Relaxed point defects in Ca5ZnO6 (C2/m)

Each is one defect in a periodic cell, named by the atoms that it adds and removes. Nearby atoms may have rearranged, and its site needn't be the most stable one. Unless it was free, the lattice is the bulk crystal's, which may come from another functional.

La in place of one Ca atom (Ca29LaO36Zn6, charge -1), loosely relaxed in r2SCAN:
72
Lattice="-6.7446 -5.0043 -5.4323 -6.7446 5.0043 -5.4323 3.8186 0 -10.8647" pbc="T T T"
Zn -7.569 -0.063 -18.892
O -6.812 -1.6 -17.731
O -9.585 0.001 -17.677
O -6.801 1.57 -17.729
Ca -11.559 0.002 -16.279
Ca -5.752 -0.004 -16.271
Ca -8.649 -1.623 -16.249
Ca -8.601 1.56 -16.176
O -4.985 -1.879 -15.258
O -1.754 0.043 -15.137
O -4.901 1.809 -15.077
O -1.98 -3.274 -15.033
O -1.956 3.381 -14.949
O -7.675 -0.029 -14.848
La -3.876 -3.178 -13.58
Ca -0.992 -1.631 -13.623
Zn -3.875 0.012 -13.579
Ca -1.036 1.658 -13.624
Ca -3.873 3.317 -13.584
Ca -6.751 -1.63 -13.545
Zn -9.711 0.019 -13.533
Ca -6.713 1.659 -13.541
O -0.075 -0.028 -12.317
O -8.737 -1.613 -12.238
O -11.521 0.007 -12.237
O -8.731 1.649 -12.226
O -5.789 3.382 -12.219
O -5.768 -3.27 -12.13
O -2.846 1.81 -12.088
O -5.994 0.048 -12.031
O -2.757 -1.881 -11.909
Ca 0.854 1.558 -10.991
Ca -7.696 -3.329 -10.871
Ca -10.621 -1.65 -10.855
Ca 0.902 -1.624 -10.917
Ca -1.994 -0.002 -10.897
Ca -4.832 1.66 -10.864
Ca -4.842 -1.57 -10.817
Ca -7.796 0.016 -10.799
O -6.738 -1.624 -9.452
O 1.841 0.002 -9.493
O -6.729 1.65 -9.45
O -3.805 -3.454 -9.394
O -0.936 -1.598 -9.434
O -9.764 0.009 -9.426
O -3.938 0.029 -9.43
O -0.944 1.572 -9.437
O -3.821 3.43 -9.441
Zn -0.183 -0.063 -8.274
Ca -5.784 -3.325 -8.152
Ca -2.9 -1.685 -8.158
Ca -2.896 1.699 -8.16
Ca -5.783 3.345 -8.152
Ca -8.666 -1.686 -8.145
Zn -5.783 0.062 -8.147
Ca -8.671 1.699 -8.144
O -7.761 -3.457 -6.909
O -4.831 -1.622 -6.854
O -7.631 0.028 -6.871
O -1.802 0.009 -6.877
O -4.838 1.649 -6.853
O -7.746 3.428 -6.862
Ca -6.724 -1.57 -5.486
Ca -3.77 0.016 -5.503
Ca -3.87 -3.33 -5.431
Ca -0.944 -1.651 -5.449
Ca -6.735 1.658 -5.437
O -2.83 -1.613 -4.068
O -0.048 0.007 -4.066
O -2.837 1.65 -4.077
Zn -1.856 0.021 -2.767
Ca -0.008 0.001 -0.023

La in place of one Ca atom (Ca29LaO36Zn6, atomic moments summing to 0.7 μB), loosely relaxed in r2SCAN:
72
Lattice="-6.7446 -5.0043 -5.4323 -6.7446 5.0043 -5.4323 3.8186 0 -10.8647" pbc="T T T"
Zn -7.565 -0.061 -18.927
O -6.818 -1.606 -17.725
O -9.607 -0.009 -17.663
O -6.798 1.571 -17.715
Ca -8.675 -1.647 -16.276
Ca -11.583 0.003 -16.267
Ca -5.781 -0.014 -16.291
Ca -8.631 1.584 -16.201
O -4.961 -1.812 -15.173
O -1.963 -3.285 -15.017
O -1.866 0.034 -15.035
O -4.835 1.695 -14.957
O -7.712 -0.028 -14.883
O -1.942 3.388 -14.937
La -3.875 -3.203 -13.585
Ca -6.776 -1.639 -13.569
Ca -0.97 -1.639 -13.6
Zn -3.878 0.233 -13.579
Ca -0.993 1.665 -13.623
Ca -3.873 3.357 -13.585
Zn -9.714 0.016 -13.543
Ca -6.757 1.668 -13.543
O -11.499 0.004 -12.263
O -0.038 -0.03 -12.282
O -5.784 -3.283 -12.15
O -8.724 -1.611 -12.241
O -8.722 1.644 -12.231
O -2.914 1.695 -12.207
O -5.804 3.39 -12.231
O -5.882 0.037 -12.132
O -2.784 -1.812 -11.997
Ca 0.884 1.583 -10.966
Ca -7.707 -3.338 -10.87
Ca -10.607 -1.643 -10.86
Ca 0.93 -1.649 -10.89
Ca -1.968 -0.013 -10.875
Ca -10.605 1.666 -10.865
Ca -4.846 1.664 -10.852
Ca -4.831 -1.585 -10.813
Ca -7.753 0.014 -10.836
O -6.73 -1.614 -9.467
O 1.863 -0.009 -9.509
O -6.726 1.639 -9.465
O -0.949 1.574 -9.453
O -3.829 3.405 -9.467
O -3.818 -3.429 -9.42
O -0.929 -1.603 -9.44
O -9.738 0.007 -9.437
O -3.932 0.029 -9.439
Ca -5.783 -3.319 -8.151
Ca -8.655 -1.679 -8.154
Zn -0.182 -0.057 -8.238
Ca -8.665 1.692 -8.153
Ca -5.783 3.337 -8.152
Ca -2.911 -1.678 -8.149
Zn -5.784 0.053 -8.148
Ca -2.902 1.694 -8.149
O -7.75 -3.433 -6.886
O -7.637 0.027 -6.86
O -1.828 0.007 -6.866
O -4.837 -1.613 -6.837
O -4.842 1.637 -6.838
O -7.736 3.403 -6.835
Ca -6.727 -5.001 -5.468
Ca -6.734 -1.588 -5.488
Ca -3.813 0.014 -5.466
Ca -0.958 -1.643 -5.443
Ca -6.722 1.662 -5.449
O -2.841 -1.611 -4.063
O -2.846 1.644 -4.072
O -0.067 0.005 -4.04
Zn -1.853 0.015 -2.757

La in place of one Ca atom (Ca59LaO72Zn12, charge +1), relaxed in r2SCAN:
144
Lattice="10.5631 -5.0043 -5.4324 -4.8353 5.0043 -10.8647 7.6785 10.0086 -5.4324" pbc="T T T"
O 11.465 9.985 -20.386
Ca 9.561 6.668 -19.013
Ca 12.448 8.294 -19.013
Zn 9.411 9.913 -19.032
O 7.626 3.396 -17.684
O 10.594 5.011 -17.698
O 7.618 6.629 -17.671
O 10.478 8.422 -17.701
O 7.713 10.007 -17.706
Ca 5.727 3.396 -16.351
Ca 8.613 5.01 -16.3
Ca 11.49 6.648 -16.295
Ca 5.726 6.663 -16.3
Ca 8.602 8.363 -16.288
Ca 5.723 10.014 -16.294
Ca 8.606 11.66 -16.283
Ca 11.465 9.997 -16.238
O 6.712 1.685 -14.983
O 3.782 3.35 -14.987
O 9.606 3.388 -14.922
O 6.589 5.013 -14.87
O 12.385 5.007 -14.895
O 3.838 6.627 -14.906
O 9.597 6.63 -14.922
O 15.371 6.625 -14.92
O 6.711 8.393 -14.918
O 12.474 8.379 -14.914
O 3.738 10.019 -14.894
O 9.494 10.009 -14.878
O 6.714 11.635 -14.916
O 3.855 13.428 -14.892
Zn 7.808 -0.088 -13.572
La 4.77 1.68 -13.581
Ca 10.554 1.676 -13.581
Ca 1.848 3.357 -13.58
Ca 7.698 3.359 -13.58
Zn 10.552 5.01 -13.582
Zn 4.771 5.197 -13.576
Ca 1.88 6.691 -13.579
Ca 7.663 6.691 -13.578
Ca 13.417 6.674 -13.589
Ca 10.535 8.332 -13.567
Ca 4.772 8.37 -13.579
Zn 1.884 10.003 -13.581
Zn 7.66 10.011 -13.573
Ca 4.775 11.679 -13.578
O 8.581 1.589 -12.266
O 2.957 5.014 -12.289
O 8.694 5.01 -12.266
O 14.445 4.991 -12.279
O 5.704 6.629 -12.251
O 5.808 10.017 -12.264
O 5.75 -0.022 -12.205
O 2.838 1.691 -12.171
O -0.055 3.384 -12.235
O 5.76 3.353 -12.176
O 11.476 3.381 -12.243
O -0.05 6.626 -12.241
O 11.481 6.625 -12.24
O 2.828 8.394 -12.244
O 8.593 8.389 -12.235
O 2.823 11.627 -12.24
Ca 9.599 0 -10.854
Ca 12.469 1.643 -10.867
Ca 15.358 3.35 -10.883
Ca -1.945 3.357 -10.87
Ca 9.587 3.361 -10.863
Ca 0.937 5.01 -10.863
Ca 12.457 5.001 -10.875
Ca 15.329 6.634 -10.923
Ca -1.942 6.658 -10.879
Ca 3.817 6.668 -10.853
Ca 9.588 6.65 -10.861
Ca 0.934 8.371 -10.868
Ca 6.705 8.373 -10.86
Ca 3.815 10.012 -10.861
Ca 6.706 11.653 -10.86
Ca 6.696 -1.653 -10.848
Ca 6.727 1.631 -10.806
Ca 3.819 3.399 -10.805
Ca 6.714 5.013 -10.848
O 10.58 -1.618 -9.486
O 7.608 -0.01 -9.451
O 4.81 1.62 -9.465
O 10.575 1.625 -9.491
O 1.924 3.395 -9.474
O 7.7 3.386 -9.478
O 13.46 3.392 -9.477
O -1.051 5.003 -9.456
O 10.483 5.002 -9.46
O 1.922 6.626 -9.493
O 7.697 6.629 -9.485
O 13.476 6.591 -9.464
O 4.811 8.394 -9.486
O 10.585 8.387 -9.488
O 7.602 10.011 -9.462
O 4.725 5.025 -9.45
Ca 8.632 -1.672 -8.153
Zn 11.523 0.003 -8.158
Ca 2.86 8.334 -8.153
Ca 8.638 8.332 -8.16
Zn 5.75 10.008 -8.163
Zn 5.741 -0.002 -8.136
Ca 2.864 1.675 -8.133
Ca 8.631 1.676 -8.14
Ca 0.001 3.322 -8.142
Ca 5.751 3.34 -8.135
Ca 11.492 3.321 -8.147
Zn 2.867 5.015 -8.132
Zn 8.63 5.005 -8.145
Ca 5.752 6.684 -8.146
Ca 11.506 6.68 -8.149
O 9.573 -3.384 -6.826
O 6.676 -1.62 -6.82
O 3.895 -0.001 -6.83
O 9.659 0.018 -6.843
O 0.918 1.622 -6.802
O 6.686 1.63 -6.804
O -1.968 3.396 -6.818
O 3.802 3.39 -6.808
O 9.569 3.388 -6.803
O 1.01 5.006 -6.832
O 6.785 5.011 -6.831
O 3.798 6.624 -6.811
O 9.573 6.63 -6.805
O 6.696 8.384 -6.816
Ca 7.706 9.998 -5.488
Ca 4.789 -1.643 -5.435
Ca 1.91 0.002 -5.429
Ca 7.664 0.006 -5.446
Ca 4.79 1.65 -5.431
Ca 1.913 3.363 -5.428
Ca 7.676 3.37 -5.43
Ca 4.794 5.005 -5.433
Ca 7.68 6.649 -5.435
O 2.903 1.623 -4.053
O 5.788 3.391 -4.052
O 5.783 6.624 -4.057
O 5.687 0.005 -4.029
O 2.804 5.01 -4.03
Zn 3.831 0.007 -2.72
Ca 0.96 1.678 -2.727
Ca 3.841 3.335 -2.719
O 2.001 0 -1.414

La in place of one Ca atom (Ca29LaO36Zn6, charge +1), loosely relaxed in HSE06:
72
Lattice="-6.7446 -5.0043 -5.4323 -6.7446 5.0043 -5.4323 3.8186 0 -10.8647" pbc="T T T"
Zn -7.563 -0.106 -19.007
O -6.814 -1.609 -17.703
O -6.812 1.589 -17.698
O -9.661 -0.017 -17.635
Ca -8.704 -1.639 -16.28
Ca -5.808 -0.004 -16.301
Ca -8.677 1.623 -16.246
O -1.958 -3.313 -14.987
O -4.872 -1.676 -14.992
O -7.776 -0.006 -14.897
O -2.069 0.012 -14.872
O -4.812 1.616 -14.905
O -1.914 3.417 -14.897
La -3.882 -3.318 -13.576
Ca -6.804 -1.651 -13.581
Ca -0.957 -1.653 -13.585
Zn -3.878 0.208 -13.58
Ca -6.773 1.666 -13.567
Ca -0.99 1.668 -13.596
Ca -3.881 3.33 -13.583
Zn -9.681 0.008 -13.538
O -11.49 -0.001 -12.282
O -5.695 0.012 -12.291
O 0.016 -0.008 -12.272
O -2.95 1.618 -12.257
O -5.85 3.42 -12.27
O -5.804 -3.305 -12.172
O -2.892 -1.667 -12.177
O -8.719 -1.605 -12.246
O -8.709 1.622 -12.236
Ca -10.601 -1.643 -10.871
Ca 0.942 -1.639 -10.885
Ca -7.719 0.004 -10.865
Ca -1.954 -0.004 -10.863
Ca 0.909 1.622 -10.921
Ca -10.607 1.651 -10.869
Ca -4.84 1.653 -10.856
Ca -4.839 -1.604 -10.816
O -3.842 -3.388 -9.46
O -6.734 -1.608 -9.486
O -0.95 -1.612 -9.464
O -9.709 -0.001 -9.457
O 1.897 -0.015 -9.53
O -6.727 1.622 -9.494
O -0.95 1.587 -9.463
O -3.856 3.369 -9.49
O -3.934 0.019 -9.45
Ca -8.648 -1.682 -8.16
Zn -0.202 -0.114 -8.16
Ca -8.666 1.682 -8.154
Ca -5.792 -3.32 -8.149
Ca -2.932 -1.682 -8.138
Zn -5.791 0.035 -8.149
Ca -2.918 1.682 -8.147
Ca -5.791 3.322 -8.149
O -7.739 -3.388 -6.835
O -4.848 -1.611 -6.814
O -7.648 0.02 -6.849
O -1.872 0.001 -6.843
O -4.854 1.622 -6.805
O -7.729 3.369 -6.813
Ca -6.742 -1.605 -5.485
Ca -6.719 4.994 -5.489
Ca -0.982 -1.644 -5.43
Ca -3.864 0.004 -5.436
Ca 1.884 -0.005 -5.38
Ca -6.742 1.654 -5.444
Ca -0.976 1.653 -5.431
O -2.867 -1.609 -4.06
O -2.873 1.622 -4.064
O -0.094 0 -4.018
Zn -1.899 0.013 -2.761

La in place of one Ca atom (Ca29LaO36Zn6, charge -1), relaxed in HSE06:
72
Lattice="-6.7446 -5.0043 -5.4323 -6.7446 5.0043 -5.4323 3.8186 0 -10.8647" pbc="T T T"
Zn -7.58 -0.061 -18.895
O -6.813 -1.6 -17.733
O -9.592 0.006 -17.688
O -6.797 1.57 -17.728
Ca -8.658 -1.626 -16.26
Ca -11.559 0.002 -16.277
Ca -5.755 -0.009 -16.271
Ca -8.613 1.567 -16.19
O -4.976 -1.874 -15.249
O -1.759 0.047 -15.128
O -4.896 1.798 -15.073
O -1.982 -3.27 -15.024
O -1.958 3.378 -14.953
O -7.686 -0.026 -14.859
La -3.875 -3.178 -13.582
Ca -6.766 -1.619 -13.552
Ca -0.98 -1.619 -13.616
Zn -3.875 0.021 -13.581
Ca -1.032 1.658 -13.623
Ca -3.873 3.316 -13.584
Zn -9.715 0.015 -13.531
Ca -6.717 1.658 -13.542
O -0.061 -0.024 -12.307
O -8.74 -1.616 -12.235
O -11.521 0.007 -12.237
O -8.734 1.648 -12.226
O -5.789 3.38 -12.216
O -5.766 -3.267 -12.141
O -2.85 1.799 -12.093
O -5.99 0.051 -12.039
O -2.768 -1.877 -11.92
Ca 0.866 1.567 -10.978
Ca -7.695 -3.334 -10.871
Ca -10.621 -1.647 -10.854
Ca 0.911 -1.627 -10.905
Ca -1.992 -0.009 -10.898
Ca -4.835 1.654 -10.864
Ca -4.848 -1.564 -10.816
Ca -7.787 0.016 -10.805
O -6.738 -1.626 -9.452
O 1.848 0.007 -9.482
O -3.81 -3.452 -9.395
O -0.936 -1.6 -9.431
O -9.762 0.01 -9.428
O -3.935 0.026 -9.435
O -0.949 1.572 -9.439
O -6.728 1.651 -9.448
O -3.824 3.426 -9.444
Zn -0.172 -0.061 -8.272
Ca -5.784 -3.327 -8.152
Ca -2.902 -1.686 -8.156
Ca -2.898 1.699 -8.16
Ca -5.783 3.346 -8.151
Ca -8.665 -1.686 -8.147
Zn -5.781 0.058 -8.148
Ca -8.668 1.698 -8.144
O -7.757 -3.455 -6.909
O -4.83 -1.625 -6.853
O -7.63 0.025 -6.868
O -1.804 0.01 -6.875
O -4.838 1.649 -6.854
O -7.743 3.423 -6.858
Ca -6.718 -1.564 -5.487
Ca -3.779 0.016 -5.496
Ca -3.871 -3.334 -5.431
Ca -0.945 -1.647 -5.448
Ca -6.731 1.653 -5.438
O -2.827 -1.617 -4.068
O -0.046 0.007 -4.065
O -2.833 1.648 -4.076
Zn -1.85 0.015 -2.77
Ca -0.007 0 -0.026

La in place of one Ca atom (Ca29LaO36Zn6, atomic moments summing to 0.7 μB), relaxed in HSE06:
72
Lattice="-6.7446 -5.0043 -5.4323 -6.7446 5.0043 -5.4323 3.8186 0 -10.8647" pbc="T T T"
Zn -7.571 -0.063 -18.93
O -6.818 -1.607 -17.722
O -9.61 -0.003 -17.672
O -6.792 1.572 -17.712
Ca -8.682 -1.646 -16.282
Ca -11.581 0.001 -16.267
Ca -5.78 -0.016 -16.288
Ca -8.638 1.587 -16.212
O -4.952 -1.812 -15.164
O -1.967 -3.284 -15.007
O -1.867 0.038 -15.03
O -4.831 1.689 -14.955
O -7.722 -0.026 -14.888
O -1.941 3.389 -14.939
La -3.875 -3.207 -13.585
Ca -6.788 -1.632 -13.573
Ca -0.958 -1.632 -13.596
Zn -3.877 0.242 -13.58
Ca -0.991 1.667 -13.621
Ca -3.873 3.358 -13.584
Zn -9.716 0.014 -13.542
Ca -6.758 1.669 -13.546
O -11.503 0.006 -12.259
O -0.026 -0.026 -12.277
O -5.782 -3.284 -12.16
O -8.727 -1.612 -12.241
O -8.721 1.643 -12.23
O -2.917 1.689 -12.211
O -5.807 3.391 -12.229
O -5.879 0.04 -12.138
O -2.794 -1.813 -12.006
Ca 0.891 1.587 -10.955
Ca -7.707 -3.34 -10.87
Ca -10.606 -1.639 -10.862
Ca 0.936 -1.647 -10.884
Ca -1.967 -0.017 -10.879
Ca -10.605 1.664 -10.864
Ca -4.846 1.66 -10.851
Ca -4.839 -1.58 -10.813
Ca -7.747 0.013 -10.839
O -6.731 -1.616 -9.468
O 1.864 -0.003 -9.498
O -6.725 1.639 -9.465
O -0.955 1.574 -9.456
O -3.832 3.401 -9.471
O -3.82 -3.428 -9.421
O -0.931 -1.605 -9.444
O -9.736 0.008 -9.44
O -3.93 0.024 -9.446
Ca -5.783 -3.32 -8.151
Ca -8.654 -1.679 -8.156
Zn -0.179 -0.062 -8.235
Ca -8.661 1.69 -8.151
Ca -2.906 1.69 -8.151
Ca -5.783 3.339 -8.151
Ca -2.912 -1.679 -8.147
Zn -5.782 0.046 -8.149
O -7.747 -3.431 -6.884
O -7.636 0.023 -6.856
O -1.831 0.008 -6.863
O -4.836 -1.616 -6.836
O -4.842 1.638 -6.837
O -7.734 3.399 -6.831
Ca -6.731 -5.003 -5.467
Ca -6.726 -1.581 -5.488
Ca -3.818 0.013 -5.463
Ca -6.72 1.659 -5.45
Ca -0.959 -1.639 -5.44
O -2.838 -1.612 -4.061
O -2.845 1.644 -4.073
O -0.063 0.007 -4.044
Zn -1.849 0.014 -2.759

One interstitial H atom (Ca30HO36Zn6, charge +1), loosely relaxed in r2SCAN:
73
Lattice="-6.7446 -5.0043 -5.4323 -6.7446 5.0043 -5.4323 3.8186 0 -10.8647" pbc="T T T"
Zn -7.736 -0.006 -19.043
O -6.802 -1.628 -17.683
O -9.598 0.007 -17.69
O -6.79 1.627 -17.681
Ca -5.829 -0.004 -16.358
Ca -8.692 -1.649 -16.298
Ca -11.568 0.004 -16.276
Ca -8.659 1.591 -16.244
O -4.852 1.67 -14.965
O -1.929 -3.383 -14.904
O -4.792 -1.555 -14.881
O -7.768 -0.015 -14.893
O -2.079 -0.013 -14.85
O -1.93 3.388 -14.913
Zn -4.146 0.212 -13.838
Ca -3.889 -3.376 -13.599
Ca -6.759 -1.676 -13.576
Ca -0.891 -1.692 -13.61
Ca -1.007 1.65 -13.572
Ca -6.803 1.696 -13.573
Ca -3.864 3.35 -13.574
Zn -9.654 -0.047 -13.538
H -3.029 -0.952 -12.667
O -11.481 -0.009 -12.275
O -5.661 0.006 -12.324
O -2.953 1.576 -12.257
O -5.823 3.403 -12.256
O -5.808 -3.383 -12.238
O -8.704 -1.612 -12.24
O 0.006 0.001 -12.238
O -8.706 1.612 -12.241
O -2.838 -1.734 -12.134
Ca 0.94 -1.628 -10.872
Ca -13.473 -0.002 -10.874
Ca -7.72 0.004 -10.859
Ca -10.597 1.636 -10.871
Ca -4.816 1.641 -10.868
Ca 0.941 1.649 -10.874
Ca -10.595 -1.654 -10.849
Ca -4.866 -1.647 -10.816
Ca -1.887 0.042 -10.767
O -3.85 -3.356 -9.503
O -6.727 -1.621 -9.49
O -0.957 -1.631 -9.481
O -9.694 -0.002 -9.464
O -3.915 0 -9.467
O 1.851 0.012 -9.464
O -6.709 1.611 -9.491
O -0.945 1.652 -9.479
O -3.83 3.385 -9.481
Ca -8.669 -1.679 -8.151
Ca -8.647 1.669 -8.155
Ca -5.775 3.327 -8.152
Ca -5.777 -3.329 -8.14
Ca -2.905 -1.675 -8.142
Zn -5.785 0.005 -8.131
Zn 0.012 -0.023 -8.074
Ca -2.901 1.677 -8.135
O -7.73 -3.387 -6.808
O -4.847 -1.615 -6.806
O -7.631 0.001 -6.835
O -1.858 0 -6.831
O -4.842 1.616 -6.804
O -7.724 3.391 -6.82
Ca -6.725 1.658 -5.455
Ca -6.732 -1.641 -5.425
Ca -0.963 -1.648 -5.425
Ca -3.846 0 -5.432
Ca -0.971 1.644 -5.429
O -2.856 -1.638 -4.076
O -0.075 0.003 -4.018
O -2.856 1.599 -4.038
Zn -1.855 0.037 -2.728

One interstitial H atom (Ca30HO36Zn6, charge -1), loosely relaxed in r2SCAN:
73
Lattice="-6.7446 -5.0043 -5.4323 -6.7446 5.0043 -5.4323 3.8186 0 -10.8647" pbc="T T T"
H -7.217 0.943 -19.361
Zn -7.914 -0.323 -18.886
O -6.831 -1.63 -17.68
O -9.597 -0.026 -17.673
O -6.691 1.859 -17.318
Ca -5.801 -3.323 -16.309
Ca -5.834 0.055 -16.299
Ca -8.669 1.66 -16.269
Ca -8.705 -1.662 -16.239
O -2.201 -3.16 -15.187
O -4.863 -1.581 -14.937
O -7.802 0.003 -14.868
O -2.057 0.017 -14.894
O -4.775 1.62 -14.865
O -1.943 3.381 -14.899
Zn -3.931 0.038 -13.666
Ca -3.861 -3.289 -13.614
Ca -1.006 -1.797 -13.58
Ca -6.751 -1.683 -13.591
Ca -1.006 1.612 -13.589
Ca -6.764 1.697 -13.589
Ca -3.903 3.331 -13.558
Zn -9.612 0.023 -13.544
O -8.692 -1.641 -12.308
O -11.505 -0.006 -12.263
O -5.642 0.001 -12.328
O 0.036 0.019 -12.275
O -8.714 1.624 -12.264
O -5.826 -3.386 -12.248
O -2.895 -1.676 -12.207
O -2.906 1.663 -12.208
O -5.823 3.362 -12.216
Ca -4.833 -5.002 -10.86
Ca -4.798 -1.661 -10.881
Ca -10.563 -1.65 -10.888
Ca -7.613 -0.009 -10.946
Ca -1.934 -0.01 -10.884
Ca -4.812 1.646 -10.865
Ca 0.983 -1.543 -10.811
Ca -10.634 1.562 -10.767
O -9.374 -0.129 -9.729
O -3.838 -3.381 -9.478
O -6.671 -1.641 -9.506
O -3.902 -0.002 -9.496
O -6.695 1.601 -9.471
O -0.951 1.623 -9.489
O -3.854 3.372 -9.483
O -0.934 -1.531 -9.39
O 1.864 0.055 -9.423
Ca -8.666 -1.649 -8.213
Zn -5.781 0.009 -8.205
Zn -0.037 0.006 -8.164
Ca -8.78 1.634 -8.156
Ca -5.803 3.329 -8.151
Ca -5.779 -3.328 -8.142
Ca -2.918 -1.668 -8.127
Ca -2.911 1.656 -8.146
O -7.79 -3.411 -6.901
O -4.879 -1.565 -6.87
O -7.726 0.054 -6.866
O -1.895 0.002 -6.802
O -4.855 1.62 -6.814
O -7.729 3.403 -6.829
Ca -6.799 -1.549 -5.518
Ca -6.761 1.678 -5.464
Ca -6.748 -4.959 -5.447
Ca -0.989 -1.658 -5.411
Ca -3.881 -0.021 -5.426
Ca -0.973 1.643 -5.433
O -2.898 -1.648 -4.074
O -0.055 -0.001 -4.054
O -2.885 1.609 -4.071
Zn -1.942 0.044 -2.674

One interstitial H atom (Ca30HO36Zn6, atomic moments summing to 0.7 μB), loosely relaxed in r2SCAN:
73
Lattice="-6.7446 -5.0043 -5.4323 -6.7446 5.0043 -5.4323 3.8186 0 -10.8647" pbc="T T T"
Zn -7.738 0.005 -19.005
O -6.807 -1.617 -17.69
O -9.586 0.018 -17.692
O -6.798 1.632 -17.673
Ca -8.679 -1.623 -16.258
Ca -5.829 -0.012 -16.346
Ca -8.656 1.582 -16.211
O -4.876 -1.672 -15.018
O -1.939 0.018 -15.006
O -1.95 -3.37 -14.904
O -7.736 -0.004 -14.867
O -4.822 1.619 -14.936
O -1.957 3.371 -14.925
Zn -4.013 0.137 -13.878
Ca -3.903 -3.36 -13.593
Ca -6.752 -1.661 -13.551
Ca -0.956 -1.667 -13.599
Ca -1.024 1.661 -13.568
Zn -9.684 -0.031 -13.52
Ca -6.792 1.671 -13.537
Ca -3.859 3.342 -13.547
H -3.249 -1.08 -12.651
O -0.002 -0.014 -12.25
O -5.807 -3.369 -12.22
O -8.742 -1.616 -12.232
O -11.514 -0.003 -12.244
O -8.739 1.627 -12.226
O -5.828 3.404 -12.241
O -5.9 0.018 -12.145
O -2.87 1.763 -12.119
O -2.822 -1.814 -12.038
Ca -4.822 -4.995 -10.85
Ca 0.927 -1.643 -10.852
Ca 3.813 -0.001 -10.856
Ca -10.62 1.649 -10.857
Ca -4.826 1.636 -10.872
Ca 0.92 1.633 -10.873
Ca -10.617 -1.651 -10.839
Ca -4.887 -1.628 -10.813
Ca -7.762 0.005 -10.827
Ca -1.928 0.046 -10.806
O -3.853 -3.381 -9.463
O -6.749 -1.634 -9.467
O -0.949 -1.617 -9.455
O -3.926 0.004 -9.462
O 1.847 -0.006 -9.455
O -6.727 1.626 -9.458
O -0.945 1.625 -9.45
O -9.745 0.005 -9.433
O -3.837 3.423 -9.443
Ca -5.792 -3.331 -8.136
Ca -8.685 -1.684 -8.142
Ca -2.91 -1.672 -8.142
Zn -5.805 0.033 -8.121
Zn -0.025 -0.018 -8.106
Ca -8.675 1.681 -8.141
Ca -2.902 1.684 -8.146
Ca -5.788 3.34 -8.148
O -7.745 -3.407 -6.824
O -4.851 -1.624 -6.817
O -7.636 0.005 -6.845
O -1.855 0.002 -6.834
O -4.845 1.623 -6.829
O -7.742 3.397 -6.813
Ca -6.722 1.662 -5.472
Ca -6.74 -1.645 -5.44
Ca -0.972 -1.646 -5.42
Ca -3.839 0.002 -5.445
Ca -0.975 1.649 -5.428
O -2.864 -1.629 -4.053
O -0.076 0.003 -4.026
O -2.861 1.618 -4.044
Zn -1.894 0.027 -2.707
